Relaxed surfaces of Ba12Ga3O4 (Im-3)

Miller indices refer to the conventional cell with roughly a = 11.0 Å. A slab's termination, or an adsorbate's site, needn't be the most stable one. Unless it was free, the lattice is the bulk crystal's, which may come from another functional.

A (211) slab (60 Ba, 15 Ga and 20 O atoms), relaxed in r2SCAN+rVV10 with the first 21 atoms held:
95
Lattice="9.3757 0 0 0 15.3104 0 0 0 37.7358" pbc="T T F"
Ba 0.342 5.917 16.577
Ba 9.32 2.158 16.739
Ba 3.468 3.896 17.259
O 7.813 0 17.501
Ga 3.125 7.655 17.501
O 7.813 7.655 17.501
Ba 2.783 11.414 17.743
Ba 6.306 13.153 18.262
Ba 5.908 9.394 18.425
Ba 6.593 5.497 18.668
Ba 6.306 1.738 18.989
Ga 0 3.828 19.711
O 4.688 3.828 19.711
Ba 0.056 8.075 19.671
Ga 0 11.483 19.711
O 4.688 11.483 19.711
Ba 9.32 14.891 19.75
Ba 3.069 5.917 20.433
Ba 2.783 2.158 20.754
Ba 3.468 13.572 20.996
Ba 3.069 9.813 21.159
Ba 3.144 1.309 7.862
Ba 6.049 4.496 8.917
O 1.474 0.186 9.05
Ba 5.9 11.188 9.032
Ba 0.48 5.76 9.138
O 1.647 7.736 9.165
Ba 9.042 13.751 9.173
Ba 0.448 9.73 9.327
Ga 6.937 7.859 9.416
Ba 0.116 2.084 10.199
Ba 3.658 7.684 10.503
O 7.81 11.892 10.612
Ga 3.117 3.71 10.708
O 7.61 3.93 10.86
Ba 2.9 14.712 11.088
Ga 3.338 11.296 11.325
Ba 5.875 2.161 11.88
Ba 6.936 6.124 12.107
Ba 6.462 13.576 12.183
Ba 6.304 9.72 12.374
Ba 0.249 11.735 12.66
Ga 9.303 0.064 13.03
O 4.833 7.598 13.146
O 4.627 15.298 13.18
Ba 9.157 3.654 13.347
Ba 3.299 5.422 13.667
Ba 2.81 1.633 14.134
Ba 3.047 9.367 14.279
Ba 3.47 13.107 14.435
Ba 6.318 0.432 15.263
O 1.587 3.785 15.274
Ga 6.291 3.838 15.302
O 1.531 11.484 15.282
Ga 6.284 11.477 15.326
Ba 6.002 7.295 15.51
Ba 9.261 13.517 15.98
Ba 9.086 9.75 16.267
Ba 6.597 11.621 21.665
O 1.6 0.014 21.906
O 1.516 7.65 21.935
Ga 6.343 15.286 21.98
Ba 5.895 3.659 22.183
Ba 9.077 5.784 22.607
Ba 9.214 1.965 22.702
Ba 0.196 13.384 23.241
Ba 0.144 9.651 23.408
Ba 3.361 0.407 23.974
O 7.795 3.809 24.042
Ga 3.13 3.769 24.082
Ga 3.08 11.57 24.061
Ba 2.885 7.082 24.243
O 7.699 11.427 24.159
Ba 5.967 9.479 24.885
Ba 5.941 13.267 24.993
Ba 6.791 1.694 25.504
Ba 6.195 5.583 25.534
Ba 0.314 4.206 25.935
Ga 9.065 7.639 26.177
O 4.706 0.113 26.379
O 4.582 7.577 26.519
Ba 2.59 9.541 26.93
Ba 8.682 11.385 26.949
Ba 2.537 13.531 26.964
Ba 3.486 2.29 27.256
Ga 5.255 11.557 27.837
Ga 6.589 3.599 28.224
Ba 3.411 5.731 28.175
O 1.48 11.563 28.163
O 1.413 4.031 28.385
Ba 6.066 8.389 28.441
Ba 5.745 14.852 28.637
Ba 9.081 5.846 29.134
Ba 0.152 2.086 29.263
Ba 2.627 11.462 30.192

A (411) slab (60 Ba, 15 Ga and 20 O atoms), relaxed in r2SCAN+rVV10 with the first 36 atoms held:
95
Lattice="15.3104 0 0 -7.6552 16.2392 0 0 0 28.3274" pbc="T T F"
O 0 0.902 11.982
O 7.655 0.902 11.982
Ga -3.828 9.022 11.982
Ga 3.828 9.022 11.982
Ba 8.075 8.957 11.959
Ba -0.419 9.086 12.005
Ba 13.153 2.559 12.304
Ba 9.394 2.987 12.353
Ba 5.497 2.394 12.772
Ba 1.738 2.757 13.003
Ba -3.759 12.235 13.118
O 3.828 4.511 13.258
O 11.483 4.511 13.258
Ga 0 12.63 13.258
Ba 3.759 13.026 13.397
Ba 5.917 6.265 13.512
Ba 2.158 6.628 13.743
Ba -1.738 6.035 14.162
Ba 9.813 6.463 14.211
Ga 3.828 0 14.533
Ga 11.483 0 14.533
O 0 8.12 14.533
O 7.655 8.12 14.533
Ba 0.419 16.174 14.511
Ba 14.891 0.065 14.556
Ba 5.497 9.777 14.856
Ba 1.738 10.204 14.904
Ba -2.158 9.611 15.324
Ba 9.394 9.974 15.555
Ba 11.551 3.213 15.67
Ga 0 3.609 15.809
O -3.828 11.728 15.809
O 3.828 11.728 15.809
Ba 3.759 4.004 15.949
Ba -1.738 13.482 16.063
Ba -5.497 13.845 16.295
Ba 11.277 4.161 7.642
Ba 4.241 14.718 8.179
O 11.385 6.445 8.43
Ba -4.137 14.82 8.409
Ba -2.292 8.385 8.478
Ba 9.156 7.663 8.607
O 3.598 6.578 8.817
Ba 1.521 7.585 9.023
Ga 7.72 14.319 8.963
Ba 5.46 8.051 9.088
Ba 0.272 1.543 9.43
Ba 7.392 1.958 9.441
Ba 9.701 11.483 9.486
O -0.156 9.797 9.595
O 7.755 9.771 9.598
Ga 11.368 1.52 9.757
Ba -1.643 11.907 9.793
Ba 5.948 11.652 10.124
Ga 3.706 1.319 10.245
Ba 2.06 11.412 10.27
Ba 4.06 4.783 10.356
O 3.847 13.553 10.537
O -3.757 13.419 10.586
Ga 7.683 5.429 10.753
Ba 11.567 5.809 10.939
Ba 1.829 15.348 11.159
Ba 5.663 15.316 11.401
Ba -5.825 15.109 11.73
Ba -2.003 15.214 11.682
Ba 5.991 13.242 16.477
Ba 2.183 13.827 16.515
Ba 7.239 6.991 16.908
Ba 0.465 7.19 16.976
Ga 3.858 7.315 17
Ga 11.506 7.211 17.301
O 7.629 15.199 17.321
O 0.062 15.32 17.254
Ba 5.723 0.902 17.361
Ba 2.047 1.114 17.912
Ba 13.377 0.644 17.953
O 11.369 2.781 18.192
Ga 7.423 10.553 18.214
O 3.945 2.961 18.297
Ba 3.748 10.854 18.27
Ba 9.688 0.871 18.384
Ba -3.874 11.344 18.472
Ba -1.829 4.461 18.637
Ga -3.644 14.617 18.792
Ba 9.704 4.634 18.929
Ga 3.918 14.278 19.102
O -0.071 6.222 19.335
Ba 2.106 4.935 19.378
O 7.571 6.371 19.434
Ba -0.271 14.228 19.54
Ba 5.792 3.971 19.611
Ba 7.783 13.841 19.598
Ba 9.325 8.201 19.853
Ba 5.623 7.848 20.017
Ba -1.292 8.024 20.187

A (501) slab (60 Ba, 15 Ga and 20 O atoms), relaxed in r2SCAN+rVV10 with the first 35 atoms held:
95
Lattice="10.8261 0 0 5.4131 27.6013 0 0 0 26.3164" pbc="T T F"
Ga 5.413 3.185 11.372
Ga 10.826 3.185 11.372
O 8.12 16.985 11.372
O 13.533 16.985 11.372
Ba 5.413 16.674 11.662
Ba 2.458 5.5 11.835
Ba 8.368 5.5 11.835
Ba 10.826 22.118 12.047
Ba 7.774 19.591 12.146
Ba 13.878 19.591 12.146
Ga 5.413 8.493 12.434
O 8.12 22.293 12.434
O 13.533 22.293 12.434
Ba 8.465 24.996 12.721
Ba 13.188 24.996 12.721
Ba 5.413 22.469 12.821
Ba 2.458 11.485 13.032
Ba 8.368 11.485 13.032
Ba 5.413 0.311 13.206
O 2.707 0 13.495
O 8.12 0 13.495
Ga 5.413 13.801 13.495
Ga 10.826 13.801 13.495
Ba 5.413 27.29 13.785
Ba 8.368 16.116 13.959
Ba 13.285 16.116 13.959
Ba 5.413 5.132 14.17
Ba 2.361 2.605 14.27
Ba 8.465 2.605 14.27
O 2.707 5.308 14.557
O 8.12 5.308 14.557
Ga 5.413 19.109 14.557
Ba 3.052 8.011 14.845
Ba 7.774 8.011 14.845
Ba 10.826 5.484 14.944
Ba 7.96 26.489 7.686
Ba 13.692 26.489 7.686
O 2.83 1.079 8.45
O 7.996 1.079 8.45
Ba 2.284 3.547 8.453
Ba 8.542 3.547 8.453
Ba 5.413 1.184 8.759
Ba 10.826 6.613 8.796
Ga 10.826 15.374 8.759
Ba 8.181 17.836 8.832
Ba 13.471 17.836 8.832
O 2.568 6.35 9.447
O 8.258 6.35 9.447
Ba 5.413 6.125 9.45
Ba 10.826 11.765 9.68
Ba 8.018 22.369 9.673
Ba 13.634 22.369 9.673
Ga 10.826 19.956 9.781
Ga 5.413 20.026 9.914
Ba 2.819 8.971 10.004
Ba 8.007 8.971 10.004
Ga 10.826 25.51 10.146
O 2.583 11.588 10.525
O 8.244 11.588 10.525
Ba 5.413 11.731 10.624
Ba 8.277 14.321 10.572
Ba 13.375 14.321 10.572
Ba 2.299 0.77 10.966
Ba 8.527 0.77 10.966
Ba 10.826 17.159 11.485
Ga 10.826 24.5 15.068
Ba 8.202 22.362 15.21
Ba 13.45 22.362 15.21
Ba 5.413 10.733 15.458
Ba 10.826 10.518 15.745
Ga 5.413 24.669 15.746
O 2.723 10.619 15.909
O 8.103 10.619 15.909
Ba 8.497 26.697 16.073
Ba 13.155 26.697 16.073
Ba 5.413 16.042 16.363
Ga 10.826 2.342 16.459
Ba 2.743 13.273 16.528
Ba 8.083 13.273 16.528
O 8.235 15.884 16.489
O 13.417 15.884 16.489
Ba 8.122 18.751 16.99
Ba 13.53 18.751 16.99
Ga 5.413 7.46 17.097
Ba 10.826 15.812 17.101
Ba 2.765 5.03 17.321
Ba 8.061 5.03 17.321
Ga 10.826 7.616 17.281
O 8.35 21.146 17.361
O 13.302 21.146 17.361
Ba 5.413 21.701 17.639
Ba 10.826 21.768 17.951
Ba 2.781 9.443 18.252
Ba 8.045 9.443 18.252
Ba 5.413 27.325 18.279

A (411) slab (60 Ba, 15 Ga and 20 O atoms), relaxed in r2SCAN+rVV10 with the first 37 atoms held:
95
Lattice="15.3104 0 0 -7.6552 16.2392 0 0 0 28.1393" pbc="T T F"
Ba 1.738 11.779 11.845
Ba 3.896 5.018 11.959
Ga 7.655 5.413 12.099
O -3.828 13.533 12.099
O 3.828 13.533 12.099
Ba 11.414 5.809 12.238
Ba 5.917 15.287 12.353
Ba 2.158 15.65 12.584
Ba -1.738 15.057 13.003
Ba -5.497 15.484 13.052
O 0 0.902 13.375
O 7.655 0.902 13.375
Ga -3.828 9.022 13.375
Ga 3.828 9.022 13.375
Ba 8.075 8.957 13.352
Ba -0.419 9.086 13.397
Ba 13.153 2.559 13.697
Ba 9.394 2.987 13.746
Ba 5.497 2.394 14.165
Ba 1.738 2.757 14.396
Ba -3.759 12.235 14.511
O 3.828 4.511 14.65
O 11.483 4.511 14.65
Ga 0 12.63 14.65
Ba 3.759 13.026 14.79
Ba 5.917 6.265 14.904
Ba 2.158 6.628 15.136
Ba -1.738 6.035 15.555
Ba 9.813 6.463 15.604
Ga 3.828 0 15.926
Ga 11.483 0 15.926
Ba 14.891 0.065 15.949
O 0 8.12 15.926
O 7.655 8.12 15.926
Ba 0.419 16.174 15.903
Ba 5.497 9.777 16.249
Ba 1.738 10.204 16.297
Ba 14.492 0.763 7.565
Ba 9.309 1.176 7.832
Ba 1.758 4.616 8.412
Ba 0.325 11.059 8.372
Ba 7.386 11.226 8.373
O -0.072 2.831 8.589
O 7.783 2.848 8.58
Ba 5.541 4.097 8.631
Ga -3.87 11.051 8.758
Ba 13.117 4.193 9.055
Ba 9.381 4.749 9.209
Ga 3.741 10.643 9.218
Ba -2.004 8.116 9.485
Ba 4.034 13.986 9.471
Ba -3.999 14.656 9.528
O 3.711 5.92 9.604
O 11.536 6.311 9.743
Ga 7.674 14.417 9.799
Ba 9.683 8.411 10.031
Ba 5.663 7.892 10.137
Ba 1.971 8.054 10.394
O -0.047 9.93 10.605
Ga 11.327 1.795 10.703
O 7.65 9.977 10.692
Ba 0.555 1.696 10.818
Ba 7.27 1.783 10.893
Ga 3.91 1.726 11.15
Ba -2.163 11.523 11.32
Ba 9.395 12.015 11.387
Ba 5.633 11.424 11.807
Ba 9.218 10.362 16.445
Ba -2.204 9.576 16.782
Ba 11.457 3.194 16.947
Ga -0.266 3.607 17.35
O -3.915 11.553 17.399
O 3.643 11.801 17.38
Ba 4.147 4.188 17.543
Ba -2.171 13.584 17.5
Ga 3.811 7.594 17.796
Ba 1.528 13.272 18.21
Ba 5.485 13.617 18.173
Ba -5.985 13.827 18.272
Ba 0.587 7.162 18.432
O 0.194 15.418 18.355
O 7.457 15.525 18.38
Ga 11.195 7.135 18.453
Ba 7.47 7.653 18.511
Ba 1.952 1.381 18.854
Ga 7.483 10.985 19
O 4.047 2.415 19.127
Ba 5.839 0.874 19.252
Ba 13.514 0.983 19.339
Ba 9.76 0.489 19.432
O 11.296 2.889 19.551
Ba 4.087 10.406 19.59
Ba -4.388 10.348 19.741
Ba 13.032 4.798 19.938
Ba 9.365 4.315 19.977

A (211) slab (36 Ba, 9 Ga and 12 O atoms), relaxed in r2SCAN+rVV10 with the first 19 atoms held:
57
Lattice="9.3757 0 0 0 15.3104 0 0 0 28.7378" pbc="T T F"
Ba 2.783 9.813 12.32
Ba 3.468 5.917 12.562
Ba 3.069 2.158 12.725
Ba 6.593 3.896 13.244
O 1.563 0 13.486
O 1.563 7.655 13.486
Ga 6.25 7.655 13.486
Ba 5.908 11.414 13.729
Ba 0.056 13.153 14.248
Ba 9.033 9.394 14.411
Ba 0.342 5.497 14.653
Ba 0.056 1.738 14.974
Ga 3.125 3.828 15.696
O 7.813 3.828 15.696
Ba 3.181 8.075 15.657
Ga 3.125 11.483 15.696
O 7.813 11.483 15.696
Ba 3.069 14.891 15.736
Ba 6.194 5.917 16.418
Ba 8.395 9.084 7.555
Ba 9.048 1.996 8.219
Ba 0.365 13.61 8.41
Ba 3.469 10.695 8.839
O 7.867 15.306 9.217
Ba 2.885 4.067 9.316
O 7.812 7.754 9.372
Ga 2.532 0.666 9.491
Ba 5.698 1.681 9.817
Ba 6.538 5.632 9.796
Ba 6.374 13.188 9.824
Ba 6.591 9.501 10.797
O 4.556 11.414 10.972
O 4.678 3.892 11.134
Ba 0.3 7.27 11.061
Ga 9.36 11.582 11.175
Ga 0.05 3.816 11.336
Ba 9.107 0.356 11.548
Ba 3.03 13.608 11.856
Ba 5.862 2.077 16.595
Ba 5.974 9.919 17.033
Ba 6.719 13.542 16.984
Ba 0.279 11.082 17.678
Ga 0.202 15.117 17.89
O 4.9 15.298 17.986
O 4.887 7.825 18.132
Ba 8.927 3.62 18.279
Ba 2.892 5.747 18.838
Ba 3.297 13.304 18.941
Ba 2.862 1.894 19.317
Ga 5.73 3.971 19.342
O 1.61 3.854 19.436
Ba 3.331 9.667 19.848
O 1.656 11.468 19.839
Ga 6.269 11.558 19.794
Ba 6.539 0.37 19.897
Ba 6.622 7.459 19.864
Ba 9.253 12.462 21.087
